Relaxed point defects in Ca2Mo3O8 (P63mc)

Each is one defect in a periodic cell, named by the atoms that it adds and removes. Nearby atoms may have rearranged, and its site needn't be the most stable one. Unless it was free, the lattice is the bulk crystal's, which may come from another functional.

One O vacancy (Ca12Mo18O47, charge +2), loosely relaxed in r2SCAN:
77
Lattice="8.7651 5.0605 0 0 10.121 0 0 0 11.0488" pbc="T T T"
Ca 5.793 6.839 0.063
Ca 2.926 11.805 0.131
Ca 8.66 11.805 0.063
O 7.317 5.796 1.483
O 1.561 5.948 1.483
O 4.364 5.854 1.546
O 0.035 8.475 1.546
O 4.482 10.907 1.579
O 1.406 0.864 1.653
O 2.876 3.41 1.653
O 5.893 8.473 1.677
O 7.295 10.903 1.677
O 0.007 3.371 1.778
O 2.958 8.478 1.765
O 5.823 13.442 1.765
Mo 1.654 4.508 2.659
Mo 8.61 6.436 2.66
Mo 4.205 4.347 2.782
Mo 2.999 6.591 2.763
Mo 1.26 9.366 2.783
Mo 4.557 9.402 2.813
Mo 7.143 9.371 2.828
Mo 5.824 11.595 2.813
Mo 7.477 14.349 2.764
O 5.839 4.941 3.827
O 1.563 7.655 3.828
O 4.493 2.606 3.886
O 0.144 4.768 3.925
O 7.631 7.613 3.926
O 4.265 7.659 3.896
O 2.913 9.988 3.885
O 7.186 12.719 3.896
O 2.886 5.112 4.171
O 8.703 5.066 4.169
O 5.84 10.123 4.291
Ca 5.912 6.789 5.062
Ca 8.763 11.728 5.061
Ca 3.987 11.193 5.434
Ca 5.869 3.514 5.666
Ca 2.814 8.342 5.666
Ca 0.052 3.345 5.799
O 1.515 4.273 7.132
O 4.306 4.264 7.132
O 7.349 4.292 7.117
O 2.88 6.671 7.117
O 8.743 6.673 7.132
O 1.382 9.321 7.132
O 7.2 9.338 7.058
O 4.384 9.385 7.05
O 5.751 11.753 7.05
O 2.896 1.702 7.295
O 5.808 6.763 7.268
O 8.734 11.831 7.267
Mo 1.254 0.745 8.325
Mo 2.904 3.603 8.325
Mo 1.616 5.811 8.33
Mo 4.164 5.812 8.316
Mo 7.463 5.817 8.33
Mo 5.795 8.67 8.27
Mo 7.076 10.888 8.269
Mo 8.735 13.73 8.316
Mo 4.521 10.885 8.365
O 1.582 2.461 9.415
O 4.248 2.47 9.426
O 5.812 5.267 9.405
O 1.266 7.514 9.405
O 4.46 7.573 9.362
O 7.141 7.574 9.364
O 2.906 10.268 9.425
O 8.699 10.27 9.364
O 7.358 12.593 9.361
O 5.842 10.122 9.737
O 2.896 5.078 9.777
O 8.738 5.074 9.776
Ca 5.819 3.452 10.584
Ca 2.841 8.416 10.584
Ca 8.747 8.444 10.561

One O vacancy (Ca12Mo18O47, charge +1, atomic moments summing to 0.6 μB), loosely relaxed in r2SCAN:
77
Lattice="8.7651 5.0605 0 0 10.121 0 0 0 11.0488" pbc="T T T"
Ca 5.81 6.815 0.1
Ca 2.932 11.801 0.126
Ca 8.689 11.802 0.1
O 1.517 5.901 1.532
O 7.334 5.857 1.531
O 1.414 0.844 1.611
O 2.898 3.413 1.611
O 4.328 5.862 1.561
O 0.008 8.502 1.561
O 5.858 8.501 1.64
O 4.458 10.921 1.589
O 7.253 10.919 1.64
O 8.75 8.443 1.756
O 2.931 8.459 1.766
O 5.826 13.475 1.767
Mo 1.642 4.384 2.72
Mo 8.71 6.507 2.72
Mo 4.183 4.338 2.789
Mo 2.935 6.552 2.767
Mo 1.257 9.39 2.789
Mo 4.543 9.39 2.801
Mo 7.128 9.379 2.826
Mo 5.826 11.613 2.801
Mo 7.48 14.425 2.767
O 5.83 4.963 3.842
O 1.539 7.651 3.843
O 4.494 2.619 3.892
O 0.064 4.824 3.904
O 4.231 7.661 3.887
O 7.542 7.654 3.904
O 2.901 9.981 3.893
O 7.168 12.748 3.887
O 2.881 5.085 4.2
O 8.723 5.084 4.2
O 5.819 10.135 4.281
Ca 5.875 6.819 5.054
Ca 8.719 11.746 5.053
Ca 3.959 11.209 5.409
Ca 5.871 3.529 5.648
Ca 2.801 8.334 5.648
Ca 0.13 3.299 5.701
O 7.235 9.318 7.049
O 4.4 9.373 7.038
O 5.77 11.746 7.038
O 1.513 4.267 7.137
O 4.314 4.258 7.135
O 7.359 4.278 7.124
O 2.897 6.671 7.124
O 8.749 6.678 7.137
O 1.391 9.317 7.136
O 2.905 1.697 7.295
O 5.821 6.749 7.272
O 8.753 11.827 7.271
Mo 1.26 0.742 8.325
Mo 2.91 3.599 8.325
Mo 1.628 5.805 8.332
Mo 4.176 5.806 8.322
Mo 7.475 5.81 8.331
Mo 5.818 8.663 8.26
Mo 4.54 10.874 8.349
Mo 7.094 10.872 8.26
Mo 8.747 13.723 8.323
O 1.59 2.456 9.415
O 4.264 2.461 9.414
O 5.823 5.252 9.411
O 1.285 7.513 9.411
O 4.48 7.564 9.362
O 7.15 7.561 9.367
O 2.922 10.259 9.414
O 8.714 10.269 9.367
O 7.376 12.58 9.362
O 5.857 10.114 9.725
O 2.905 5.071 9.78
O 8.748 5.071 9.78
Ca 5.834 3.43 10.591
Ca 2.868 8.414 10.591
Ca 8.752 8.441 10.567

One Ca vacancy (Ca11Mo18O48, charge -2), loosely relaxed in r2SCAN:
77
Lattice="8.7651 5.0605 0 0 10.121 0 0 0 11.0488" pbc="T T T"
Ca 2.664 1.833 0.068
Ca 6.088 6.887 0.071
Ca 8.763 11.519 0.071
O 2.948 3.453 1.61
O 7.359 5.838 1.61
O 1.543 5.885 1.611
O 4.368 5.894 1.586
O 5.816 8.512 1.611
O 1.403 10.898 1.61
O 7.22 10.946 1.611
O 4.395 10.954 1.587
O 8.764 13.507 1.586
O 0.001 3.371 1.792
O 2.92 8.431 1.775
O 5.843 13.493 1.775
Mo -0.001 1.473 2.78
Mo 1.643 4.319 2.78
Mo 4.215 4.351 2.795
Mo 2.955 6.532 2.794
Mo 1.259 9.352 2.795
Mo 4.548 9.41 2.793
Mo 7.123 9.38 2.781
Mo 5.809 11.594 2.793
Mo 7.505 14.413 2.793
O 1.34 2.597 3.88
O 4.503 2.617 3.896
O 0 4.916 3.882
O 5.861 4.91 3.896
O 1.598 7.647 3.897
O 4.263 7.676 3.897
O 7.427 7.658 3.881
O 2.904 9.969 3.897
O 7.168 12.708 3.896
O 2.935 5.066 4.238
O -0.001 10.102 4.238
O 5.828 10.127 4.236
Ca 0 6.742 5.072
Ca 5.846 6.746 5.072
Ca 2.922 11.805 5.071
Ca 0.002 3.37 5.651
Ca 2.922 8.431 5.678
Ca 5.844 13.492 5.678
O 1.556 4.271 7.027
O 8.763 6.634 7.027
O 7.208 9.33 7.027
O 4.341 4.26 7.134
O 2.939 6.687 7.134
O 1.4 9.288 7.134
O 4.423 9.32 7.134
O 5.825 11.747 7.134
O 7.363 14.349 7.134
O 5.829 6.737 7.274
O 2.934 11.798 7.274
O 8.764 11.82 7.274
Mo 1.263 0.768 8.307
Mo 2.885 3.579 8.307
Mo 1.622 5.767 8.309
Mo 4.195 5.795 8.333
Mo 7.5 5.829 8.309
Mo 5.878 8.639 8.307
Mo 7.141 10.827 8.307
Mo 4.567 10.855 8.332
Mo 8.763 13.706 8.332
O 1.526 2.49 9.277
O 7.231 7.547 9.283
O 8.763 10.201 9.281
O 4.225 2.461 9.428
O 5.859 5.224 9.429
O 1.324 7.489 9.429
O 4.532 7.522 9.428
O 2.9 10.287 9.428
O 7.436 12.55 9.428
O 0 0.041 9.759
O 2.882 5.036 9.76
O 5.879 10.097 9.759
Ca 2.918 8.435 10.596
Ca 5.839 13.491 10.596

One Mo vacancy (Ca12Mo17O48, charge -2), loosely relaxed in r2SCAN:
77
Lattice="8.7651 5.0605 0 0 10.121 0 0 0 11.0488" pbc="T T T"
Ca 2.791 1.761 0.193
Ca 0.019 6.727 0.16
Ca 5.869 6.739 0.16
O 5.525 8.545 1.513
O 7.047 11.184 1.514
O 3.029 3.47 1.583
O 1.508 5.835 1.588
O 4.318 5.918 1.556
O 7.387 5.895 1.588
O 1.429 10.822 1.584
O 4.283 11.019 1.649
O 8.72 13.542 1.556
O 0.286 3.207 1.719
O 5.826 3.437 1.763
O 2.857 8.414 1.763
Mo 4.553 9.369 2.694
Mo 5.847 11.612 2.694
Mo 0.02 1.477 2.834
Mo 1.653 4.303 2.833
Mo 7.496 4.338 2.796
Mo 4.226 4.39 2.781
Mo 2.911 6.517 2.796
Mo 1.233 9.325 2.781
O 4.544 2.646 3.842
O 2.899 9.921 3.843
O 1.488 2.514 3.889
O 5.866 4.97 3.909
O 1.55 7.614 3.909
O 4.253 7.693 3.868
O 7.149 12.711 3.868
O 0.283 4.867 3.991
O 7.612 7.441 3.992
O 5.722 10.188 4.033
O 2.989 5.091 4.256
O 0.006 10.046 4.255
Ca 5.876 6.85 5.033
Ca 3.061 11.727 5.037
Ca 8.691 11.726 5.033
Ca 0.07 3.333 5.566
Ca 5.856 3.434 5.608
Ca 2.875 8.392 5.608
O 4.322 4.245 7.133
O 1.513 4.26 7.134
O 2.924 6.684 7.135
O 8.753 6.68 7.134
O 1.405 9.315 7.133
O 4.425 9.316 7.097
O 7.245 9.311 7.095
O 5.831 11.75 7.097
O 7.36 14.367 7.135
O 2.907 1.695 7.286
O 5.836 6.74 7.291
O 0.003 6.756 7.29
Mo 1.265 0.746 8.325
Mo 2.908 3.592 8.325
Mo 1.644 5.8 8.328
Mo 4.195 5.792 8.329
Mo 7.484 5.796 8.327
Mo 0.002 8.65 8.329
Mo 5.838 8.651 8.299
Mo 4.555 10.864 8.311
Mo 7.114 10.86 8.299
O 1.54 2.484 9.399
O 4.236 2.451 9.407
O 5.837 5.194 9.426
O 1.342 7.528 9.426
O 4.507 7.523 9.4
O 7.166 7.526 9.401
O 2.916 10.286 9.407
O 8.751 10.271 9.401
O 7.424 12.576 9.4
O 5.84 10.123 9.746
O 2.914 5.06 9.775
O 8.761 5.066 9.773
Ca 2.945 8.464 10.62
Ca 5.829 13.457 10.62
Ca 8.716 8.461 10.66

One Mo vacancy (Ca12Mo17O48, charge -1, atomic moments summing to 0.9 μB), loosely relaxed in r2SCAN:
77
Lattice="8.7651 5.0605 0 0 10.121 0 0 0 11.0488" pbc="T T T"
Ca 0.022 6.739 0.137
Ca 5.862 6.73 0.137
Ca 2.797 1.759 0.188
O 5.519 8.532 1.515
O 7.056 11.193 1.514
O 3.037 3.46 1.639
O 1.499 5.83 1.593
O 4.319 5.914 1.564
O 7.387 5.905 1.592
O 1.443 10.82 1.633
O 8.724 13.543 1.564
O 0.294 3.204 1.735
O 4.289 11.016 1.652
O 5.834 3.455 1.758
O 2.845 8.4 1.759
Mo 4.558 9.366 2.692
Mo 5.854 11.609 2.692
Mo 7.501 4.344 2.786
Mo 4.252 4.382 2.783
Mo 2.909 6.514 2.786
Mo 1.249 9.311 2.783
Mo 1.593 4.307 2.852
Mo 8.755 6.581 2.852
O 4.55 2.646 3.839
O 2.904 9.915 3.84
O 1.468 2.525 3.894
O 5.863 4.975 3.898
O 1.544 7.612 3.895
O 4.235 7.673 3.857
O 7.157 12.735 3.857
O 0.266 4.88 3.994
O 7.594 7.448 3.994
O 5.738 10.18 4.023
O 2.986 5.045 4.239
O 0.04 10.07 4.242
Ca 3.058 11.728 5.042
Ca 5.849 6.852 5.051
Ca 8.676 11.752 5.051
Ca 0.065 3.335 5.614
Ca 5.851 3.433 5.626
Ca 2.873 8.396 5.625
O 4.319 4.241 7.131
O 1.516 4.26 7.133
O 2.928 6.677 7.127
O 8.755 6.677 7.133
O 1.408 9.319 7.131
O 4.426 9.316 7.095
O 7.243 9.312 7.091
O 5.831 11.749 7.095
O 7.368 14.366 7.127
O 2.906 1.694 7.284
O 5.839 6.736 7.287
O 0.006 6.756 7.287
Mo 1.269 0.746 8.325
Mo 2.909 3.586 8.325
Mo 1.646 5.803 8.323
Mo 4.2 5.791 8.324
Mo 7.484 5.792 8.323
Mo 0.006 8.648 8.324
Mo 5.838 8.648 8.295
Mo 4.554 10.865 8.309
Mo 7.116 10.861 8.295
O 4.233 2.449 9.413
O 1.54 2.484 9.407
O 5.84 5.189 9.42
O 1.347 7.528 9.42
O 4.512 7.519 9.395
O 7.166 7.523 9.399
O 2.916 10.29 9.413
O 8.754 10.272 9.399
O 7.431 12.574 9.395
O 5.841 10.121 9.741
O 2.918 5.061 9.769
O 8.762 5.062 9.77
Ca 2.955 8.461 10.604
Ca 8.709 8.465 10.636
Ca 5.837 13.45 10.603

One interstitial O atom (Ca12Mo18O49, charge -2), loosely relaxed in r2SCAN:
79
Lattice="8.7651 5.0605 0 0 10.121 0 0 0 11.0488" pbc="T T T"
Ca 5.828 6.773 0.158
Ca 8.735 11.807 0.156
Ca 3.063 11.726 0.389
O 4.908 10.649 0.97
O 1.284 0.82 1.594
O 2.851 3.537 1.594
O 1.438 5.872 1.586
O 7.32 5.936 1.584
O 4.22 5.965 1.559
O 8.63 13.602 1.557
O 5.717 3.471 1.725
O 2.773 8.492 1.726
O 5.838 8.455 1.667
O 7.279 10.955 1.661
O 8.701 8.47 1.814
Mo 4.437 9.499 2.685
O 3.691 11.364 2.665
Mo 5.682 11.648 2.684
Mo 1.581 4.367 2.825
Mo 4.124 4.422 2.81
Mo 7.378 4.375 2.784
Mo 2.82 6.604 2.785
Mo 8.692 6.565 2.825
Mo 1.151 9.396 2.809
Mo 7.023 9.439 2.839
O 4.143 7.72 3.831
O 7.071 12.792 3.831
O 1.352 2.59 3.89
O 5.816 5.119 3.858
O 1.396 7.585 3.86
O 4.541 2.937 4.012
O 7.416 7.7 3.959
O 2.648 9.779 4.011
O 8.725 9.969 3.958
O 5.601 10.259 4.195
O 8.637 5.068 4.257
O 2.849 5.166 4.256
Ca 3.083 11.715 4.905
Ca 5.739 6.937 5.068
Ca 8.548 11.802 5.068
Ca 5.892 3.552 5.647
Ca 2.792 8.303 5.647
Ca 0.107 3.312 5.655
O 4.475 9.252 7.043
O 7.298 9.283 7.045
O 5.913 11.743 7.042
O 0.043 1.596 7.159
O 1.562 4.226 7.159
O 4.359 4.225 7.152
O 2.98 6.633 7.163
O 1.444 9.295 7.151
O 2.95 11.793 7.241
O 7.433 14.347 7.162
O 0.086 6.738 7.292
O 5.896 6.68 7.292
Mo 4.615 10.831 8.243
Mo 2.962 3.542 8.345
Mo 5.891 8.621 8.255
Mo 1.336 10.847 8.345
Mo 7.168 10.832 8.254
Mo 1.694 5.762 8.357
Mo 4.247 5.752 8.355
Mo 7.545 5.774 8.357
Mo 0.065 8.629 8.355
O 1.657 2.418 9.441
O 0.024 5.164 9.405
O 5.893 5.179 9.449
O 1.385 7.49 9.45
O 4.557 7.511 9.379
O 7.226 7.519 9.405
O 2.994 10.251 9.365
O 4.307 12.524 9.366
O 7.461 12.542 9.379
O 5.909 10.085 9.657
O 2.971 5.017 9.803
O 0.064 10.102 9.803
Ca 3 8.456 10.593
Ca 5.865 13.419 10.592
Ca 0.078 3.329 10.652

One interstitial O atom (Ca12Mo18O49, charge -1, atomic moments summing to 0.9 μB), loosely relaxed in r2SCAN:
79
Lattice="8.7651 5.0605 0 0 10.121 0 0 0 11.0488" pbc="T T T"
Ca 5.829 6.776 0.138
Ca 8.732 11.805 0.138
Ca 3.053 11.731 0.309
O 4.881 10.668 1.011
O 1.327 0.825 1.615
O 2.869 3.498 1.614
O 1.443 5.857 1.573
O 7.335 5.941 1.572
O 4.233 5.955 1.562
O 8.646 13.596 1.561
O 5.731 3.447 1.732
O 2.8 8.492 1.733
O 5.845 8.464 1.677
O 7.275 10.948 1.675
O 8.69 8.477 1.81
Mo 4.404 9.458 2.711
Mo 5.697 11.696 2.711
Mo 1.588 4.359 2.819
Mo 4.125 4.421 2.812
Mo 7.394 4.392 2.774
Mo 2.815 6.58 2.776
Mo 8.705 6.566 2.819
Mo 1.154 9.397 2.812
Mo 7.035 9.432 2.816
O 3.785 11.309 2.79
O 5.828 5.105 3.847
O 1.413 7.581 3.848
O 4.161 7.729 3.815
O 7.072 12.773 3.813
O 1.345 2.596 3.891
O 7.408 7.713 3.928
O 8.711 9.97 3.927
O 4.539 2.935 4.014
O 2.648 9.782 4.014
O 5.645 10.234 4.188
O 8.642 5.074 4.252
O 2.848 5.158 4.252
Ca 3.051 11.733 4.955
Ca 5.753 6.917 5.068
Ca 8.571 11.8 5.068
Ca 0.09 3.323 5.661
Ca 5.889 3.537 5.663
Ca 2.803 8.313 5.662
O 4.467 9.263 7.05
O 7.287 9.288 7.048
O 5.899 11.743 7.049
O 4.353 4.227 7.149
O 1.439 9.299 7.149
O 0.042 1.602 7.153
O 1.556 4.225 7.153
O 2.97 6.633 7.154
O 7.428 14.355 7.153
O 0.074 6.74 7.288
O 5.888 6.689 7.289
O 2.945 11.795 7.257
Mo 2.956 3.548 8.344
Mo 4.238 5.759 8.349
Mo 0.054 8.634 8.349
Mo 5.883 8.625 8.258
Mo 1.327 10.848 8.343
Mo 4.609 10.835 8.253
Mo 7.16 10.836 8.258
Mo 1.686 5.763 8.351
Mo 7.541 5.78 8.351
O 1.653 2.42 9.445
O 0.017 5.169 9.401
O 5.887 5.191 9.442
O 1.37 7.489 9.442
O 4.548 7.514 9.379
O 7.218 7.523 9.401
O 2.985 10.252 9.374
O 4.302 12.531 9.375
O 7.454 12.547 9.378
O 5.901 10.089 9.669
O 2.963 5.023 9.8
O 0.054 10.105 9.801
Ca 0.067 3.335 10.631
Ca 2.98 8.445 10.578
Ca 5.864 13.441 10.577

One interstitial Ca atom (Ca13Mo18O48, charge +2), loosely relaxed in r2SCAN:
79
Lattice="8.7651 5.0605 0 0 10.121 0 0 0 11.0488" pbc="T T T"
Ca 5.842 6.744 0.068
Ca 8.764 11.809 0.068
O 2.923 3.55 1.532
O 1.307 10.874 1.534
O 4.54 10.872 1.533
O 7.304 5.84 1.595
O 1.514 5.935 1.593
O 4.328 5.933 1.593
O 5.9 8.462 1.592
O 7.307 10.899 1.594
O 8.712 13.525 1.593
O 0.02 3.365 1.791
O 2.925 8.45 1.79
O 5.828 13.484 1.789
Ca 2.926 11.806 2.626
Mo 1.631 4.428 2.796
Mo 4.221 4.424 2.799
Mo 8.668 6.501 2.796
Mo 2.922 6.579 2.794
Mo 1.201 9.311 2.798
Mo 4.65 9.312 2.797
Mo 7.162 9.358 2.794
Mo 5.946 11.561 2.796
Mo 7.447 14.418 2.793
O 1.377 2.578 3.879
O 0.033 4.907 3.898
O 5.817 4.91 3.899
O 7.451 7.639 3.899
O 1.578 7.688 3.9
O 4.272 7.686 3.898
O 2.926 10.016 3.88
O 4.474 12.701 3.882
O 7.166 12.698 3.899
O 2.925 5.129 4.24
O 5.906 10.086 4.237
O 8.706 15.144 4.234
Ca 0.004 6.744 5.113
Ca 5.848 6.746 5.113
Ca 2.929 11.802 5.338
Ca 0.005 3.371 5.687
Ca 2.924 8.433 5.686
Ca 5.846 13.493 5.685
O 0.013 1.61 7.11
O 1.535 4.244 7.11
O 4.312 4.243 7.111
O 2.924 6.677 7.099
O 1.403 9.327 7.111
O 4.442 9.327 7.11
O 7.244 9.312 7.098
O 5.831 11.732 7.11
O 7.367 14.372 7.099
O 0.001 6.746 7.293
O 5.843 6.747 7.293
O 2.923 1.687 7.409
Mo 1.26 0.728 8.331
Mo 2.922 3.608 8.333
Mo 1.648 5.804 8.306
Mo 4.197 5.804 8.305
Mo 7.483 5.793 8.304
Mo 5.851 8.645 8.304
Mo 4.586 10.847 8.335
Mo 7.126 10.853 8.304
Mo 8.759 13.703 8.304
O 1.556 2.475 9.411
O 4.283 2.473 9.413
O 0.005 5.206 9.384
O 5.839 5.204 9.385
O 1.334 7.522 9.386
O 4.51 7.522 9.384
O 7.18 7.514 9.385
O 2.921 10.235 9.413
O 7.427 12.576 9.384
O 2.922 5.086 9.759
O 5.868 10.107 9.759
O 8.744 15.168 9.756
Ca 5.877 3.392 10.596
Ca 2.922 8.396 10.595
Ca 8.727 8.456 10.597
Ca 2.917 1.689 10.951

One interstitial Ca atom (Ca13Mo18O48, charge +1, atomic moments summing to 0.9 μB), loosely relaxed in r2SCAN:
79
Lattice="8.7651 5.0605 0 0 10.121 0 0 0 11.0488" pbc="T T T"
Ca 0.007 6.748 0.095
Ca 5.85 6.746 0.094
O 2.939 3.543 1.488
O 1.309 10.869 1.483
O 4.531 10.887 1.529
O 7.319 5.837 1.568
O 1.521 5.927 1.58
O 4.315 5.931 1.568
O 5.897 8.466 1.595
O 7.296 10.895 1.588
O 8.71 13.539 1.564
O 0.017 3.359 1.804
O 2.923 8.452 1.796
O 5.833 13.483 1.791
Ca 2.893 1.693 2.62
Mo 1.639 4.4 2.807
Mo 4.214 4.423 2.789
Mo 8.685 6.489 2.807
Mo 2.921 6.567 2.792
Mo 1.196 9.324 2.797
Mo 4.632 9.322 2.799
Mo 7.161 9.357 2.803
Mo 5.936 11.565 2.794
Mo 7.457 14.425 2.792
O 1.367 2.582 3.907
O 0.007 4.923 3.905
O 5.817 4.905 3.901
O 7.434 7.649 3.912
O 1.585 7.681 3.906
O 4.277 7.679 3.901
O 2.936 10.018 3.892
O 4.467 12.688 3.891
O 7.161 12.691 3.902
O 2.931 5.121 4.244
O 5.897 10.094 4.237
O 8.71 15.141 4.249
Ca 5.847 6.734 5.101
Ca 0.007 6.751 5.1
Ca 2.922 11.804 5.331
Ca 2.929 8.427 5.663
Ca 8.759 8.44 5.663
Ca 5.844 13.489 5.663
O 0.014 1.615 7.108
O 1.533 4.244 7.109
O 4.318 4.246 7.111
O 7.363 4.251 7.101
O 2.924 6.68 7.104
O 1.406 9.323 7.108
O 4.445 9.324 7.112
O 7.247 9.313 7.108
O 5.837 11.733 7.114
O 0.001 6.745 7.295
O 5.845 6.75 7.295
O 2.927 11.808 7.407
Mo 2.925 3.612 8.33
Mo 1.648 5.802 8.309
Mo 4.198 5.805 8.308
Mo 7.487 5.794 8.306
Mo 5.851 8.646 8.312
Mo 1.258 10.846 8.328
Mo 4.592 10.845 8.335
Mo 7.127 10.854 8.312
Mo 8.76 13.706 8.304
O 1.559 2.476 9.404
O 4.289 2.475 9.408
O 0.006 5.201 9.391
O 5.843 5.206 9.385
O 1.336 7.522 9.385
O 4.508 7.524 9.39
O 7.186 7.518 9.389
O 2.924 10.234 9.408
O 7.428 12.578 9.389
O 2.924 5.085 9.758
O 5.867 10.109 9.766
O 8.747 15.169 9.753
Ca 5.878 3.398 10.612
Ca 2.918 8.397 10.615
Ca 8.739 8.45 10.62
Ca 2.921 1.692 10.957

One interstitial Mo atom (Ca12Mo19O48, charge +4), loosely relaxed in r2SCAN:
79
Lattice="8.7651 5.0605 0 0 10.121 0 0 0 11.0488" pbc="T T T"
Ca 5.881 6.735 0.041
Ca 8.733 11.801 0.075
O 4.425 10.883 1.415
O 4.33 5.898 1.534
O 0.008 8.524 1.54
O 1.536 5.86 1.56
O 7.415 5.891 1.561
O 5.932 8.473 1.556
O 3.003 3.295 1.722
O 7.302 10.907 1.742
O 1.603 10.989 1.699
O 0.028 3.373 1.788
O 5.816 3.393 1.782
O 2.945 8.479 1.786
Mo 7.164 9.348 2.743
Mo 1.637 4.425 2.813
Mo 4.262 4.494 2.805
Mo 8.731 6.537 2.766
Mo 2.942 6.596 2.757
Mo 1.233 9.289 2.757
Mo 4.65 9.346 2.774
Mo 5.723 11.73 2.807
Mo 7.482 14.438 2.797
Mo 3.237 11.718 2.87
O 1.575 2.498 3.829
O 4.334 7.689 3.844
O 0.115 4.924 3.903
O 5.818 4.952 3.883
O 1.608 7.739 3.891
O 7.565 7.672 3.893
O 2.96 10.097 3.928
O 7.137 12.796 3.86
O 4.384 2.619 4.011
O 2.957 5.196 4.211
O 5.992 10.205 4.154
O 8.757 15.149 4.221
Ca 5.943 6.769 5.132
Ca 8.716 11.89 5.109
Ca 1.683 0.979 5.547
Ca 5.737 3.338 5.747
Ca 3.031 8.295 5.73
Ca 0.011 3.532 5.753
O 0.015 1.597 7.037
O 1.529 4.289 7.122
O 4.31 4.303 7.109
O 1.404 9.33 7.056
O 4.459 9.304 7.087
O 7.227 9.307 7.114
O 5.877 11.716 7.096
O 7.367 14.359 7.087
O 2.913 6.676 7.174
O 2.903 1.683 7.256
O 0.013 6.733 7.295
O 5.822 6.744 7.298
Mo 2.928 3.597 8.275
Mo 4.2 5.793 8.344
Mo 7.477 5.797 8.281
Mo 0.002 8.63 8.293
Mo 5.831 8.644 8.315
Mo 4.571 10.854 8.26
Mo 7.115 10.853 8.314
Mo 1.276 0.738 8.351
Mo 1.635 5.797 8.352
O 4.256 2.46 9.338
O 1.538 2.463 9.362
O 5.863 5.194 9.381
O 1.321 7.531 9.404
O 4.525 7.518 9.412
O 7.194 7.505 9.355
O 2.9 10.245 9.367
O 8.757 10.272 9.41
O 7.429 12.587 9.382
O 8.726 5.046 9.745
O 5.825 10.137 9.747
O 2.919 5.027 9.78
Ca 5.83 13.486 10.545
Ca 2.935 8.423 10.571
Ca 8.73 8.444 10.559
Ca 2.907 1.714 10.931

One interstitial Mo atom (Ca12Mo19O48, charge +2), loosely relaxed in r2SCAN:
79
Lattice="8.7651 5.0605 0 0 10.121 0 0 0 11.0488" pbc="T T T"
Ca 0.026 6.72 0.087
Ca 5.879 6.737 0.086
O 3.01 3.4 1.418
O 1.486 10.876 1.421
O 5.842 8.516 1.548
O 1.538 5.867 1.624
O 4.327 5.9 1.562
O 7.377 5.862 1.62
O 7.23 10.925 1.552
O 8.736 13.544 1.557
O 4.315 11.007 1.68
O 0.049 3.344 1.816
O 2.936 8.416 1.782
O 5.863 13.493 1.787
Mo 2.646 1.854 2.691
Mo 0.086 1.485 2.837
Mo 1.672 4.238 2.837
Mo 4.231 4.387 2.773
Mo 2.928 6.53 2.762
Mo 1.232 9.319 2.771
Mo 4.626 9.321 2.773
Mo 7.152 9.362 2.806
Mo 5.925 11.577 2.778
Mo 7.499 14.447 2.765
O 4.305 2.495 3.824
O 2.911 10.189 3.8
O 0.013 4.916 3.867
O 5.807 4.886 3.887
O 1.594 7.71 3.888
O 4.248 7.736 3.894
O 7.439 7.651 3.868
O 7.107 12.697 3.896
O 1.394 2.568 4.133
O 2.934 5.081 4.224
O 5.878 10.101 4.221
O 8.762 15.155 4.231
Ca 5.845 6.747 5.071
Ca 8.761 11.814 5.07
Ca 2.99 11.724 5.442
Ca 5.83 3.386 5.7
Ca 2.909 8.415 5.703
Ca 8.728 8.462 5.717
O 0.019 1.622 7.125
O 1.529 4.236 7.131
O 4.303 4.239 7.117
O 7.365 4.255 7.087
O 2.92 6.673 7.092
O 1.406 9.343 7.107
O 4.439 9.338 7.095
O 7.229 9.322 7.108
O 5.828 11.732 7.101
O 0.001 6.745 7.271
O 5.843 6.749 7.272
O 2.917 1.698 7.477
Mo 1.644 5.804 8.306
Mo 4.196 5.807 8.304
Mo 7.482 5.796 8.3
Mo 5.842 8.643 8.304
Mo 4.589 10.849 8.339
Mo 7.125 10.862 8.305
Mo 8.757 13.706 8.296
Mo 1.252 0.729 8.352
Mo 2.92 3.615 8.356
O 1.57 2.466 9.436
O 0.001 5.199 9.388
O 5.84 5.213 9.38
O 1.326 7.521 9.379
O 4.519 7.518 9.385
O 7.185 7.521 9.383
O 2.932 10.202 9.391
O 4.319 12.602 9.397
O 7.438 12.573 9.384
O 2.923 5.108 9.767
O 5.864 10.11 9.76
O 8.727 15.158 9.758
Ca 5.897 3.405 10.593
Ca 2.921 8.375 10.588
Ca 8.749 8.441 10.608
Ca 2.992 11.764 10.934
